Relaxed structures: Fd-3m Lu2Ti2O7(110) on Fd-3m Y2Ti2O7(110)

1 cell of Lu2Ti2O7(110) on 1 of Y2Ti2O7(110), with [1-10] along [1-10]; the film is strained by +1.4% and +1.4% in the plane and −0.8% along its normal. The learned potential PET-MAD placed the film on the substrate, for up to three pairs of terminations. DFT then relaxed up to 6 Å on each side of the interface, with the rest of the substrate held and the rest of the film rigid, and the same atoms of each slab alone.

The interface (24 Lu, 168 O, 48 Ti and 24 Y atoms), relaxed in r2SCAN+rVV10:
264
Lattice="7.1271 0 0 0 10.0793 0 0 0 56" pbc="T T F"
O 2 2.576 6.649
O 5.124 2.575 6.646
Ti 3.562 3.559 7.002
Y 7.125 4.025 6.966
O 2.16 5.068 7.183
O 4.972 5.071 7.184
O 0.002 5.932 8.269
O 0 9.928 8.541
O 3.562 0.152 8.59
Y 1.793 1.359 8.624
Y 5.333 1.358 8.624
O 3.564 7.019 8.581
O 7.126 2.785 8.662
O 3.563 3.017 8.718
Ti 1.869 6.147 8.674
Ti 5.257 6.149 8.673
O 1.45 7.645 9.935
O 5.677 7.645 9.935
O 2 5.03 10.106
O 5.125 5.031 10.104
Y 3.565 8.757 10.124
Ti 0 8.946 10.104
Y 0.001 3.649 10.62
Ti 3.565 3.728 10.578
O 1.444 0.04 10.736
O 5.68 0.04 10.733
O 2.118 2.55 10.78
O 5.009 2.55 10.781
O 3.562 7.64 12.119
O 3.566 0.519 12.245
Ti 1.795 1.181 12.214
Ti 5.347 1.183 12.214
O 0 2.076 12.227
O 3.563 4.652 12.175
O 7.125 5.097 12.233
Y 5.402 6.449 12.181
Y 1.722 6.451 12.178
O 7.126 8.039 12.182
O 1.461 0 13.659
O 5.666 0 13.659
O 2.103 2.52 13.659
O 5.024 2.52 13.659
Y 0 3.78 13.98
Ti 3.564 3.78 13.98
Ti 0 8.819 13.98
Y 3.564 8.819 13.98
O 2.103 5.04 14.301
O 5.024 5.04 14.301
O 1.461 7.559 14.301
O 5.666 7.559 14.301
O 3.564 0 15.762
Y 1.782 1.26 15.762
Y 5.345 1.26 15.762
O 0 2.52 15.762
O 3.564 2.974 15.762
O 0 5.494 15.762
Ti 1.782 6.3 15.762
Ti 5.345 6.3 15.762
O 3.564 7.106 15.762
O 0 9.625 15.762
O 2.103 5.04 17.223
O 5.024 5.04 17.223
O 1.461 7.559 17.223
O 5.666 7.559 17.223
Y 0 3.78 17.543
Ti 3.564 3.78 17.543
Ti 0 8.819 17.543
Y 3.564 8.819 17.543
O 1.461 0 17.864
O 5.666 0 17.864
O 2.103 2.52 17.864
O 5.024 2.52 17.864
O 3.564 0.454 19.325
Ti 1.782 1.26 19.325
Ti 5.345 1.26 19.325
O 0 2.066 19.325
O 3.564 4.586 19.325
O 0 5.04 19.325
Y 1.782 6.3 19.325
Y 5.345 6.3 19.325
O 3.564 7.559 19.325
O 0 8.013 19.325
O 1.461 0 20.786
O 5.666 0 20.786
O 2.103 2.52 20.786
O 5.024 2.52 20.786
Y 0 3.78 21.107
Ti 3.564 3.78 21.107
Ti 0 8.819 21.107
Y 3.564 8.819 21.107
O 2.103 5.04 21.428
O 5.024 5.04 21.428
O 1.461 7.559 21.428
O 5.666 7.559 21.428
Y 1.781 1.259 22.891
Y 5.347 1.26 22.89
O 0.001 2.523 22.895
O 3.564 2.97 22.884
O -0.001 5.502 22.887
Ti 1.78 6.301 22.888
Ti 5.347 6.299 22.888
O 3.563 7.099 22.888
O 0.001 9.63 22.886
O 3.564 10.077 22.894
O 2.095 5.037 24.348
O 1.464 7.564 24.342
O 5.663 7.566 24.339
O 5.031 5.039 24.35
Ti 3.56 3.781 24.652
Y 7.123 3.781 24.683
Y 3.568 8.803 24.667
Ti 7.122 8.819 24.659
O 1.453 0.001 24.999
O 5.677 0.004 24.999
O 2.108 2.519 24.99
O 5.023 2.522 24.989
O 3.567 0.484 26.445
Ti 1.789 1.258 26.447
Ti 5.354 1.277 26.45
O 3.562 4.569 26.43
O 7.124 8.008 26.433
O 0.005 2.082 26.456
O 7.125 4.999 26.507
Y 1.768 6.3 26.464
Y 5.34 6.275 26.477
O 3.564 7.557 26.463
O 1.483 0.003 27.913
O 5.646 0.01 27.912
O 2.051 2.526 27.928
O 5.072 2.536 27.923
Lu 0.075 3.707 28.209
Ti 3.561 3.772 28.194
Ti 7.114 8.835 28.195
Y 3.57 8.855 28.231
O 2.1 5.026 28.517
O 4.976 5.056 28.529
O 1.442 7.554 28.524
O 5.69 7.559 28.538
O 3.581 2.948 29.944
O 0.001 5.421 29.944
O 0.019 9.662 29.947
O 3.556 0.059 30.019
Lu 1.724 1.202 30.003
Lu 5.291 1.347 29.981
O 7.12 2.496 29.981
Ti 1.833 6.321 29.958
Ti 5.4 6.261 29.965
O 3.565 7.132 29.98
O 2.063 5.028 31.415
O 5.056 5.03 31.422
O 1.453 7.545 31.404
O 5.629 7.564 31.421
Lu 0.068 3.822 31.677
Ti 3.564 3.779 31.686
Ti 0.012 8.807 31.68
Lu 3.686 8.827 31.718
O 1.443 0.008 31.994
O 2.086 2.514 31.971
O 5.009 2.506 31.984
O 5.645 10.077 31.977
O 3.565 0.395 33.426
Ti 1.843 1.238 33.429
Ti 5.416 1.279 33.428
O 0.002 2.118 33.427
O 3.566 4.622 33.426
O 7.125 5.064 33.433
Lu 1.758 6.331 33.442
Lu 5.322 6.268 33.445
O 3.56 7.537 33.434
O 0.006 7.982 33.43
O 2.073 2.522 34.877
O 5.049 2.521 34.877
O 1.484 10.078 34.878
O 5.632 10.074 34.876
Ti 3.56 3.78 35.157
Lu 7.123 3.776 35.156
Lu 3.56 8.822 35.158
Ti 7.126 8.82 35.161
O 2.066 5.033 35.44
O 5.05 5.037 35.439
O 1.485 7.562 35.441
O 5.639 7.562 35.442
O 3.561 0.014 36.901
Lu 1.781 1.264 36.903
Lu 5.342 1.258 36.903
O 7.123 2.506 36.902
O 3.562 2.979 36.901
O 7.124 5.499 36.903
Ti 1.778 6.297 36.901
Ti 5.343 6.299 36.901
O 3.56 7.098 36.898
O 7.123 9.625 36.901
O 2.069 5.034 38.361
O 5.048 5.038 38.363
O 1.486 7.561 38.363
O 5.637 7.562 38.362
Ti 3.562 3.78 38.646
Lu 7.123 3.782 38.644
Lu 3.559 8.816 38.642
Ti 7.124 8.819 38.642
O 2.075 2.523 38.927
O 5.049 2.522 38.926
O 1.486 10.077 38.924
O 5.629 10.072 38.925
O 3.561 0.459 40.389
Ti 1.78 1.26 40.386
Ti 5.341 1.258 40.386
O 7.124 2.059 40.384
O 3.559 4.586 40.386
O 7.125 5.054 40.386
Lu 1.779 6.298 40.388
Lu 5.344 6.304 40.388
O 3.559 7.545 40.388
O 7.125 8.018 40.387
O 2.073 2.522 41.848
O 5.049 2.521 41.848
O 1.484 10.078 41.849
O 5.632 10.074 41.847
Ti 3.56 3.78 42.128
Lu 7.123 3.776 42.127
Lu 3.56 8.822 42.129
Ti 7.126 8.82 42.132
O 2.066 5.033 42.411
O 5.05 5.037 42.41
O 1.485 7.562 42.412
O 5.639 7.562 42.413
O 3.56 0.075 43.83
O 7.125 5.569 43.809
O 3.56 7.15 43.83
Lu 1.852 1.422 43.892
Lu 5.279 1.407 43.882
O 3.563 2.953 43.925
Ti 1.769 6.225 43.857
Ti 5.362 6.226 43.855
O 7.117 9.719 43.909
O 7.124 2.588 43.974
O 2.131 5.09 45.318
O 4.982 5.093 45.314
O 1.451 7.611 45.257
O 5.666 7.612 45.262
Lu 3.562 8.678 45.377
Ti 7.124 8.781 45.479
O 1.595 10.075 45.926
O 5.519 10.077 45.929
Lu 0.001 3.622 45.994
Ti 3.564 3.909 45.977
O 2.088 2.625 46.153
O 5.036 2.631 46.165
Lu 1.764 6.385 47.33
Lu 5.353 6.388 47.33
O 3.556 7.791 47.273
O 7.125 8.015 47.291
Ti 1.702 1.075 47.388
Ti 5.418 1.079 47.389
O 7.121 5.212 47.351
O 0 1.953 47.493
O 3.558 4.937 47.506
O 3.562 0.882 47.819
O 1.407 10.02 48.828
O 5.717 10.024 48.829
Ti 7.125 8.507 49.011
Lu 3.563 8.965 48.956
O 1.589 7.526 49.294
O 5.525 7.534 49.288

The strained slab of Fd-3m Lu2Ti2O7(110) alone (24 Lu, 84 O and 24 Ti atoms), relaxed in r2SCAN+rVV10:
132
Lattice="7.1271 0 0 0 10.0793 0 0 0 34.56" pbc="T T F"
O 1.968 2.482 6.707
O 5.147 2.479 6.705
Ti 3.56 3.453 6.954
Lu 7.126 3.95 7.034
O 2.125 4.965 7.159
O 4.996 4.962 7.162
O 7.124 5.888 8.171
O 3.563 6.99 8.499
O 7.122 10.017 8.458
Ti 1.857 6.119 8.589
Ti 5.265 6.115 8.591
O 3.559 0.2 8.665
Lu 1.793 1.37 8.66
Lu 5.325 1.371 8.66
O 7.123 2.765 8.691
O 3.559 2.971 8.678
O 1.485 7.676 9.806
O 5.636 7.668 9.826
Lu 3.558 8.663 9.975
Ti 7.126 8.964 9.969
O 1.944 5.038 10.052
O 5.177 5.037 10.055
Ti 3.56 3.741 10.471
O 1.42 0.056 10.624
O 5.701 0.056 10.624
Lu 7.123 3.663 10.57
O 2.093 2.567 10.666
O 5.026 2.567 10.668
O 3.552 4.686 12.034
Lu 5.431 6.483 12.047
O 3.561 7.623 11.979
O 0.004 7.979 12.017
O 3.56 0.517 12.133
Ti 1.792 1.195 12.08
Ti 5.332 1.194 12.08
O 7.124 2.143 12.107
O 7.125 5.127 12.12
Lu 1.709 6.459 12.069
O 1.486 0.002 13.516
O 2.074 2.526 13.515
O 5.051 2.525 13.515
O 5.633 10.077 13.514
Ti 3.561 3.783 13.795
Lu 7.124 3.779 13.794
Ti -0.001 8.823 13.799
Lu 3.561 8.825 13.796
O 2.067 5.036 14.078
O 5.051 5.04 14.077
O 1.486 7.565 14.079
O 5.64 7.566 14.08
O 3.562 0.018 15.539
Lu 1.782 1.268 15.54
Lu 5.343 1.261 15.54
O 7.124 2.509 15.54
O 3.563 2.982 15.539
O 7.126 5.502 15.541
Ti 1.779 6.301 15.539
Ti 5.345 6.303 15.539
O 3.561 7.102 15.536
O 7.124 9.629 15.539
O 2.07 5.038 16.999
O 5.049 5.042 17.001
O 1.487 7.564 17.001
O 5.638 7.565 17
Ti 3.563 3.784 17.284
Lu 7.124 3.786 17.282
Lu 3.56 8.819 17.28
Ti 7.125 8.823 17.28
O 1.487 0.001 17.562
O 2.076 2.526 17.566
O 5.05 2.526 17.564
O 5.63 10.076 17.564
O 3.562 0.462 19.027
Ti 1.781 1.263 19.024
Ti 5.342 1.261 19.024
O 7.125 2.062 19.022
O 3.56 4.589 19.024
O 7.126 5.058 19.024
Lu 1.78 6.301 19.026
Lu 5.346 6.307 19.026
O 3.56 7.549 19.026
O 7.126 8.022 19.025
O 1.486 0.002 20.487
O 2.074 2.526 20.486
O 5.051 2.525 20.486
O 5.633 10.077 20.485
Ti 3.561 3.783 20.766
Lu 7.124 3.779 20.765
Ti -0.001 8.823 20.77
Lu 3.561 8.825 20.767
O 2.067 5.036 21.049
O 5.051 5.04 21.048
O 1.486 7.565 21.05
O 5.64 7.566 21.051
O 7.126 5.572 22.447
O 3.562 0.078 22.468
Lu 1.853 1.425 22.53
Lu 5.28 1.41 22.52
Ti 1.77 6.228 22.495
Ti 5.363 6.229 22.494
O 3.561 7.154 22.468
O 7.118 9.722 22.547
O 7.125 2.592 22.612
O 3.564 2.956 22.563
O 1.452 7.614 23.895
O 5.667 7.615 23.9
O 2.132 5.093 23.956
O 4.984 5.096 23.953
Lu 3.563 8.681 24.015
Ti 7.125 8.784 24.117
O 1.596 -0.001 24.564
O 5.521 0.001 24.567
Lu 0.002 3.625 24.632
Ti 3.565 3.913 24.615
O 2.089 2.628 24.791
O 5.037 2.634 24.803
O 3.557 7.794 25.911
O -0.001 8.018 25.929
Ti 1.703 1.078 26.026
Ti 5.419 1.082 26.027
O 7.122 5.215 25.989
Lu 1.765 6.389 25.968
Lu 5.354 6.391 25.968
O 0.001 1.956 26.131
O 3.559 4.94 26.144
O 3.563 0.885 26.456
O 1.408 10.023 27.466
O 5.718 10.027 27.468
Ti 7.126 8.51 27.649
Lu 3.564 8.968 27.594
O 1.591 7.529 27.932
O 5.526 7.538 27.926
